Relaxed structures from a DFT study of the etch step (*O)3Si(OH) + HF(g) + H2O(g) → (*O)3SiF + H2O(g) + H2O(g) (HF replacing OH, with H2O as the proton's relay) on α-cristobalite SiO2(101) with 4.9 single silanols per nm²

They can include metastable forms and reference structures, such as a clean host or a free molecule. Learned potentials proposed many of the starting structures, and made any amorphous part.

A slab (FH19O65Si32), relaxed in r2SCAN+rVV10 with the first 40 atoms held:
117
Lattice="12.8567 0 0 -2.0524 12.6918 0 0 0 25" pbc="T T F"
H 7.08 2.814 6
H 3.353 5.987 6
H -0.375 9.16 6
H 8.755 12.333 6
H 1.73 0.184 6.474
H 10.859 3.357 6.474
H 7.132 6.53 6.474
H 3.405 9.703 6.474
O 5.86 1.102 7.332
O 2.133 4.275 7.332
O 11.262 7.448 7.332
O 7.535 10.621 7.332
Si 6.589 2.542 7.355
Si 2.862 5.715 7.355
Si -0.866 8.888 7.355
Si 8.264 12.061 7.355
Si 2.254 0.295 7.843
O 9.267 0.518 7.774
Si 11.383 3.467 7.843
O 5.539 3.691 7.774
Si 7.656 6.64 7.843
O 1.812 6.864 7.774
Si 3.929 9.813 7.843
O 10.941 10.037 7.774
O 0 2.816 7.898
O 9.129 5.989 7.898
O 5.402 9.162 7.898
O 1.675 12.335 7.898
Si 5.232 0.017 8.345
O 2.383 1.84 8.29
Si 1.505 3.19 8.345
O 11.512 5.013 8.29
Si 10.634 6.363 8.345
O 7.785 8.186 8.29
Si 6.907 9.536 8.345
O 4.058 11.358 8.29
O 7.806 2.577 8.414
O 4.078 5.75 8.414
O 0.351 8.923 8.414
O 9.481 12.096 8.414
Si 9.104 1.722 8.853
O 10.411 2.67 8.867
Si 5.372 4.892 8.851
O 6.681 5.841 8.865
Si 1.653 8.067 8.851
O 2.953 9.024 8.861
Si 10.779 11.234 8.85
O -0.777 12.194 8.865
O 5.273 0.66 9.822
O 1.499 3.822 9.83
O 10.685 6.985 9.831
O 6.943 10.177 9.823
O 5.119 4.324 10.34
O 10.581 10.631 10.336
O 8.906 1.177 10.368
O 1.483 7.501 10.351
O 9.219 5.31 11.211
O 5.518 8.491 11.238
O 1.76 11.69 11.221
Si 4.607 0.407 11.264
O 0.097 2.185 11.325
Si 0.875 3.613 11.301
Si 10.021 6.719 11.274
Si 6.298 9.91 11.271
O 3.593 1.611 11.608
O 8.995 7.929 11.589
O 5.286 11.123 11.618
O -0.134 4.811 11.665
Si 9.381 1.376 11.9
Si 5.653 4.5 11.857
Si 1.967 7.72 11.882
Si 11.075 10.828 11.865
O 7.126 3.856 11.966
O 10.852 0.752 12.14
O 3.437 7.099 12.124
O -0.298 10.243 12.088
O -1.682 12.403 12.213
Si 8.629 4.307 12.341
O 5.8 6.059 12.261
O 2.104 9.289 12.252
O 5.773 0.407 12.39
Si 12.411 1.085 12.372
O 9.482 2.923 12.357
O 2.07 3.621 12.386
O 11.149 6.724 12.429
Si 4.987 7.45 12.373
O 7.464 9.928 12.391
Si 1.239 10.645 12.352
Si 8.773 9.04 12.747
Si 3.363 2.732 12.758
O 4.649 3.708 12.849
Si -0.338 5.941 12.826
O 0.903 6.976 12.827
O 10.044 10.042 12.832
Si 5.038 12.238 12.761
O 8.359 0.564 12.873
O 8.704 5.087 13.758
O 5.219 8.142 13.832
O 1.419 11.35 13.814
O 12.56 1.632 13.908
H 0.587 1.848 14.236
O 2.994 1.998 14.163
H 8.728 7.388 14.249
H 6.118 8.079 14.184
O 8.428 8.302 14.154
H 2.289 11.256 14.221
O 4.725 11.524 14.188
H 3.31 1.097 14.289
O -0.4 5.318 14.302
H 5.031 10.617 14.306
H 9.205 4.667 14.485
H 11.702 4.82 14.644
H 9.576 1.152 14.861
H 11.122 1.402 14.899
O 10.282 1.557 15.382
H 10.244 2.932 15.451
F 10.306 3.951 15.485

A slab (FH19O65Si32), relaxed in r2SCAN+rVV10 with the first 40 atoms held:
117
Lattice="12.8567 0 0 -2.0524 12.6918 0 0 0 25" pbc="T T F"
H 7.08 2.814 6
H 3.353 5.987 6
H -0.375 9.16 6
H 8.755 12.333 6
H 1.73 0.184 6.474
H 10.859 3.357 6.474
H 7.132 6.53 6.474
H 3.405 9.703 6.474
O 5.86 1.102 7.332
O 2.133 4.275 7.332
O 11.262 7.448 7.332
O 7.535 10.621 7.332
Si 6.589 2.542 7.355
Si 2.862 5.715 7.355
Si -0.866 8.888 7.355
Si 8.264 12.061 7.355
Si 2.254 0.295 7.843
O 9.267 0.518 7.774
Si 11.383 3.467 7.843
O 5.539 3.691 7.774
Si 7.656 6.64 7.843
O 1.812 6.864 7.774
Si 3.929 9.813 7.843
O 10.941 10.037 7.774
O 0 2.816 7.898
O 9.129 5.989 7.898
O 5.402 9.162 7.898
O 1.675 12.335 7.898
Si 5.232 0.017 8.345
O 2.383 1.84 8.29
Si 1.505 3.19 8.345
O 11.512 5.013 8.29
Si 10.634 6.363 8.345
O 7.785 8.186 8.29
Si 6.907 9.536 8.345
O 4.058 11.358 8.29
O 7.806 2.577 8.414
O 4.078 5.75 8.414
O 0.351 8.923 8.414
O 9.481 12.096 8.414
Si 9.104 1.721 8.849
Si 5.376 4.893 8.844
O 10.408 2.674 8.864
O 6.681 5.846 8.864
Si 1.651 8.063 8.854
O 2.952 9.022 8.863
Si 10.779 11.237 8.855
O -0.774 12.192 8.865
O 5.239 0.654 9.826
O 1.545 3.812 9.833
O 10.675 6.994 9.827
O 6.915 10.184 9.827
O 8.9 1.154 10.348
O 5.165 4.303 10.329
O 1.478 7.477 10.35
O 10.576 10.671 10.355
O 5.523 8.488 11.248
Si 4.59 0.406 11.279
O 0.093 2.169 11.281
Si 0.898 3.574 11.287
O 9.274 5.323 11.287
Si 10.038 6.746 11.283
Si 6.286 9.913 11.285
O 1.776 11.672 11.275
O 3.571 1.605 11.637
O -0.105 4.794 11.617
O 9.008 7.944 11.611
O 5.254 11.094 11.683
Si 5.717 4.498 11.836
Si 9.426 1.342 11.867
Si 1.986 7.675 11.878
Si 11.082 10.853 11.885
O 10.89 0.696 12.045
O 7.179 3.839 11.987
O 3.461 7.058 12.097
O -0.303 10.223 12.069
O 5.858 6.058 12.219
O 2.093 9.242 12.249
O 9.557 2.895 12.289
O -1.651 12.412 12.292
O 5.781 0.444 12.375
Si 12.42 1.095 12.379
O 2.058 3.573 12.417
Si 8.694 4.262 12.364
O 11.205 6.776 12.403
Si 5.007 7.424 12.365
O 7.464 9.939 12.393
Si 1.232 10.602 12.374
O 8.388 0.554 12.828
Si 3.409 2.758 12.767
O 4.687 3.736 12.819
Si -0.328 5.913 12.769
O 0.954 6.891 12.846
Si 8.776 9.066 12.757
O 10.048 10.06 12.846
Si 5.045 12.287 12.752
O 8.834 4.973 13.821
O 5.212 8.064 13.845
O -0.191 1.68 13.874
O 1.365 11.236 13.862
H -0.406 2.6 14.064
O -0.565 5.157 14.19
H 6.116 8.05 14.186
O 8.425 8.336 14.17
O 4.674 11.714 14.244
O 3.339 2.111 14.262
H 8.767 7.444 14.3
H 2.245 11.247 14.253
H 2.571 1.572 14.478
H 8.392 4.455 14.525
H 11.393 5.202 14.531
H 5.212 11.008 14.613
H 4.977 1.752 15.079
H 6.112 0.687 15.2
H 6.86 2.571 15.405
F 7.601 3.235 15.397
O 5.832 1.561 15.507

A slab (FH19O65Si32), relaxed in r2SCAN+rVV10 with the first 40 atoms held:
117
Lattice="12.8567 0 0 -2.0524 12.6918 0 0 0 25" pbc="T T F"
H 7.08 2.814 6
H 3.353 5.987 6
H -0.375 9.16 6
H 8.755 12.333 6
H 1.73 0.184 6.474
H 10.859 3.357 6.474
H 7.132 6.53 6.474
H 3.405 9.703 6.474
O 5.86 1.102 7.332
O 2.133 4.275 7.332
O 11.262 7.448 7.332
O 7.535 10.621 7.332
Si 6.589 2.542 7.355
Si 2.862 5.715 7.355
Si -0.866 8.888 7.355
Si 8.264 12.061 7.355
Si 2.254 0.295 7.843
O 9.267 0.518 7.774
Si 11.383 3.467 7.843
O 5.539 3.691 7.774
Si 7.656 6.64 7.843
O 1.812 6.864 7.774
Si 3.929 9.813 7.843
O 10.941 10.037 7.774
O 0 2.816 7.898
O 9.129 5.989 7.898
O 5.402 9.162 7.898
O 1.675 12.335 7.898
Si 5.232 0.017 8.345
O 2.383 1.84 8.29
Si 1.505 3.19 8.345
O 11.512 5.013 8.29
Si 10.634 6.363 8.345
O 7.785 8.186 8.29
Si 6.907 9.536 8.345
O 4.058 11.358 8.29
O 7.806 2.577 8.414
O 4.078 5.75 8.414
O 0.351 8.923 8.414
O 9.481 12.096 8.414
Si 10.775 11.238 8.85
Si 9.11 1.721 8.851
O 10.408 2.679 8.863
Si 5.378 4.893 8.857
O 6.681 5.847 8.863
Si 1.65 8.063 8.852
O 2.951 9.022 8.864
O -0.772 12.187 8.865
O 1.519 3.858 9.805
O 10.666 7.015 9.818
O 6.959 10.181 9.817
O 5.217 0.597 9.863
O 1.461 7.475 10.345
O 10.525 10.674 10.341
O 8.945 1.151 10.354
O 5.198 4.338 10.366
O 0.172 2.131 11.24
O 9.219 5.341 11.219
O 5.459 8.528 11.197
Si 6.271 9.929 11.244
Si 4.606 0.411 11.35
Si 0.879 3.589 11.254
Si 9.998 6.76 11.257
O 1.706 11.725 11.425
O -0.19 4.749 11.602
O 8.971 7.957 11.595
O 5.27 11.153 11.561
O 3.645 1.657 11.71
Si 9.445 1.372 11.881
Si 5.688 4.563 11.898
Si 1.933 7.671 11.882
Si 11.041 10.838 11.864
O -0.359 10.167 12.001
O 10.922 0.774 12.126
O 7.157 3.943 12.134
O 3.418 7.087 12.119
O 9.538 2.936 12.262
O 2.069 3.688 12.334
O 5.816 6.134 12.263
Si 4.957 7.496 12.349
O 2.03 9.233 12.273
O -1.642 12.392 12.282
Si 12.478 1.11 12.383
Si 8.706 4.313 12.37
O 11.158 6.775 12.384
O 7.409 9.929 12.392
Si 1.147 10.573 12.42
O 5.799 0.392 12.452
Si -0.394 5.887 12.742
Si 5.1 12.25 12.739
O 8.396 0.581 12.825
Si 3.359 2.83 12.799
O 0.897 6.858 12.823
Si 8.733 9.068 12.751
O 9.997 10.073 12.837
O 4.648 3.807 12.876
O -0.145 1.803 13.836
O 8.936 5.011 13.826
O 5.176 8.234 13.794
O 1.278 10.994 13.978
H 0.773 1.843 14.149
H 5.142 10.49 14.098
O 2.878 2.244 14.22
H 9.837 4.958 14.173
O -0.76 5.183 14.164
H 6.058 8.13 14.178
O 8.382 8.337 14.161
O 4.968 11.441 14.158
H 8.742 7.455 14.308
H 1.017 11.854 14.333
H -0.363 4.327 14.356
H 3.371 1.634 14.799
H 3.862 11.457 15.517
H 2.596 10.616 15.653
F 3.592 0.35 15.809
H 2.266 12.341 16.008
O 3.114 11.283 16.129

A slab (FH19O65Si32), relaxed in r2SCAN+rVV10 with the first 40 atoms held:
117
Lattice="12.8567 0 0 -2.0524 12.6918 0 0 0 25" pbc="T T F"
H 7.08 2.814 6
H 3.353 5.987 6
H -0.375 9.16 6
H 8.755 12.333 6
H 1.73 0.184 6.474
H 10.859 3.357 6.474
H 7.132 6.53 6.474
H 3.405 9.703 6.474
O 5.86 1.102 7.332
O 2.133 4.275 7.332
O 11.262 7.448 7.332
O 7.535 10.621 7.332
Si 6.589 2.542 7.355
Si 2.862 5.715 7.355
Si -0.866 8.888 7.355
Si 8.264 12.061 7.355
Si 2.254 0.295 7.843
O 9.267 0.518 7.774
Si 11.383 3.467 7.843
O 5.539 3.691 7.774
Si 7.656 6.64 7.843
O 1.812 6.864 7.774
Si 3.929 9.813 7.843
O 10.941 10.037 7.774
O 0 2.816 7.898
O 9.129 5.989 7.898
O 5.402 9.162 7.898
O 1.675 12.335 7.898
Si 5.232 0.017 8.345
O 2.383 1.84 8.29
Si 1.505 3.19 8.345
O 11.512 5.013 8.29
Si 10.634 6.363 8.345
O 7.785 8.186 8.29
Si 6.907 9.536 8.345
O 4.058 11.358 8.29
O 7.806 2.577 8.414
O 4.078 5.75 8.414
O 0.351 8.923 8.414
O 9.481 12.096 8.414
Si 10.772 11.238 8.847
Si 9.108 1.72 8.851
O 10.408 2.677 8.863
Si 5.377 4.892 8.859
O 6.681 5.846 8.863
Si 1.65 8.068 8.859
O 2.955 9.02 8.863
O -0.773 12.184 8.867
O 5.272 0.617 9.844
O 1.525 3.822 9.827
O 10.661 7.004 9.823
O 6.947 10.175 9.82
O 8.931 1.145 10.349
O 10.495 10.671 10.332
O 5.186 4.336 10.367
O 1.459 7.546 10.379
O 0.103 2.116 11.236
O 9.215 5.313 11.217
O 5.495 8.481 11.21
Si 4.606 0.374 11.291
Si 0.872 3.544 11.272
Si 9.992 6.734 11.26
Si 6.273 9.902 11.251
O 1.728 11.668 11.267
O 3.607 1.599 11.607
O -0.153 4.741 11.624
O 8.963 7.928 11.603
O 5.245 11.103 11.578
Si 9.408 1.348 11.884
Si 5.658 4.525 11.909
Si 1.913 7.721 11.928
O -0.37 10.168 11.946
Si 11.019 10.826 11.85
O 10.878 0.733 12.134
O 7.139 3.93 12.133
O 3.399 7.143 12.151
O 9.513 2.91 12.275
O 5.749 6.087 12.317
O -1.665 12.379 12.277
O 5.751 0.338 12.439
Si 12.431 1.085 12.379
O 2.036 3.549 12.39
Si 8.689 4.294 12.372
O 11.153 6.746 12.384
Si 4.952 7.487 12.38
O 1.986 9.272 12.4
O 7.422 9.923 12.387
Si 1.119 10.63 12.355
Si 5.063 12.212 12.744
O 8.346 0.56 12.812
Si 3.364 2.704 12.776
Si -0.39 5.879 12.755
O 0.882 6.873 12.841
Si 8.731 9.047 12.753
O 10.005 10.041 12.835
O 4.627 3.713 12.857
O -0.193 1.766 13.839
O 8.917 5.003 13.821
O 5.186 8.24 13.811
O 1.156 11.34 13.83
H 0.866 12.263 13.86
O 3.013 1.92 14.145
H 5.022 10.472 14.145
H 0.71 1.741 14.185
H 9.812 4.939 14.182
O -0.756 5.179 14.178
H 6.075 8.16 14.186
O 8.373 8.324 14.165
O 4.933 11.436 14.175
H 8.724 7.44 14.319
H -0.348 4.331 14.381
H 3.625 1.863 14.925
H 2.242 11.476 15.398
H 3.74 11.761 15.464
O 2.917 11.862 15.982
H 4.717 0.545 16.124
F 4.519 1.536 16.156

A slab (FH15O63Si32), relaxed in r2SCAN+rVV10 with the first 40 atoms held:
111
Lattice="12.8567 0 0 -2.0524 12.6918 0 0 0 25" pbc="T T F"
H 7.08 2.814 6
H 3.353 5.987 6
H -0.375 9.16 6
H 8.755 12.333 6
H 1.73 0.184 6.474
H 10.859 3.357 6.474
H 7.132 6.53 6.474
H 3.405 9.703 6.474
O 5.86 1.102 7.332
O 2.133 4.275 7.332
O 11.262 7.448 7.332
O 7.535 10.621 7.332
Si 6.589 2.542 7.355
Si 2.862 5.715 7.355
Si -0.866 8.888 7.355
Si 8.264 12.061 7.355
Si 2.254 0.295 7.843
O 9.267 0.518 7.774
Si 11.383 3.467 7.843
O 5.539 3.691 7.774
Si 7.656 6.64 7.843
O 1.812 6.864 7.774
Si 3.929 9.813 7.843
O 10.941 10.037 7.774
O 0 2.816 7.898
O 9.129 5.989 7.898
O 5.402 9.162 7.898
O 1.675 12.335 7.898
Si 5.232 0.017 8.345
O 2.383 1.84 8.29
Si 1.505 3.19 8.345
O 11.512 5.013 8.29
Si 10.634 6.363 8.345
O 7.785 8.186 8.29
Si 6.907 9.536 8.345
O 4.058 11.358 8.29
O 7.806 2.577 8.414
O 4.078 5.75 8.414
O 0.351 8.923 8.414
O 9.481 12.096 8.414
Si 9.104 1.722 8.841
Si 5.379 4.892 8.849
O 10.41 2.671 8.865
O 6.68 5.849 8.863
Si 1.649 8.064 8.86
O 2.953 9.019 8.863
Si 10.776 11.238 8.852
O -0.774 12.189 8.866
O 5.265 0.631 9.837
O 1.554 3.801 9.838
O 10.68 7.015 9.817
O 6.91 10.172 9.831
O 8.88 1.146 10.331
O 5.214 4.293 10.34
O 1.455 7.505 10.364
O 10.531 10.691 10.352
O 9.257 5.311 11.196
Si 4.625 0.382 11.292
O 0.147 2.112 11.273
Si 0.923 3.534 11.294
Si 10.027 6.735 11.258
O 5.491 8.52 11.293
Si 6.288 9.924 11.298
O 1.791 11.661 11.304
O 3.603 1.591 11.623
O -0.113 4.724 11.629
O 8.993 7.917 11.615
O 5.29 11.137 11.682
Si 9.437 1.349 11.832
Si 5.727 4.523 11.859
Si 1.946 7.677 11.904
Si 11.068 10.823 11.873
O 10.89 0.667 11.974
O -0.314 10.194 11.968
O 7.199 3.902 12.098
O 3.423 7.057 12.09
O 9.601 2.907 12.219
O 5.828 6.087 12.213
Si 12.409 1.063 12.348
Si 8.748 4.275 12.338
O 2.033 9.228 12.341
O -1.668 12.372 12.35
O 5.794 0.421 12.413
O 2.081 3.542 12.424
O 11.19 6.732 12.381
Si 4.96 7.442 12.389
O 7.479 9.931 12.391
Si 1.194 10.604 12.39
O 8.404 0.617 12.832
Si 3.437 2.725 12.765
O 4.689 3.743 12.829
Si -0.355 5.863 12.756
O 0.917 6.851 12.845
Si 8.773 9.04 12.764
O 10.059 10.018 12.846
Si 5.092 12.308 12.77
O 12.526 1.826 13.789
O 8.97 4.958 13.803
O 5.1 8.025 13.889
O 1.289 11.22 13.881
H 1.187 12.167 14.019
H 9.88 4.942 14.133
O 3.29 1.95 14.191
O -0.721 5.134 14.169
H 5.982 8.217 14.226
O 8.433 8.325 14.182
F 4.934 11.694 14.208
H -0.373 4.243 14.289
H 8.72 7.413 14.3
H 12.504 1.29 14.584
H 3.816 2.269 14.927
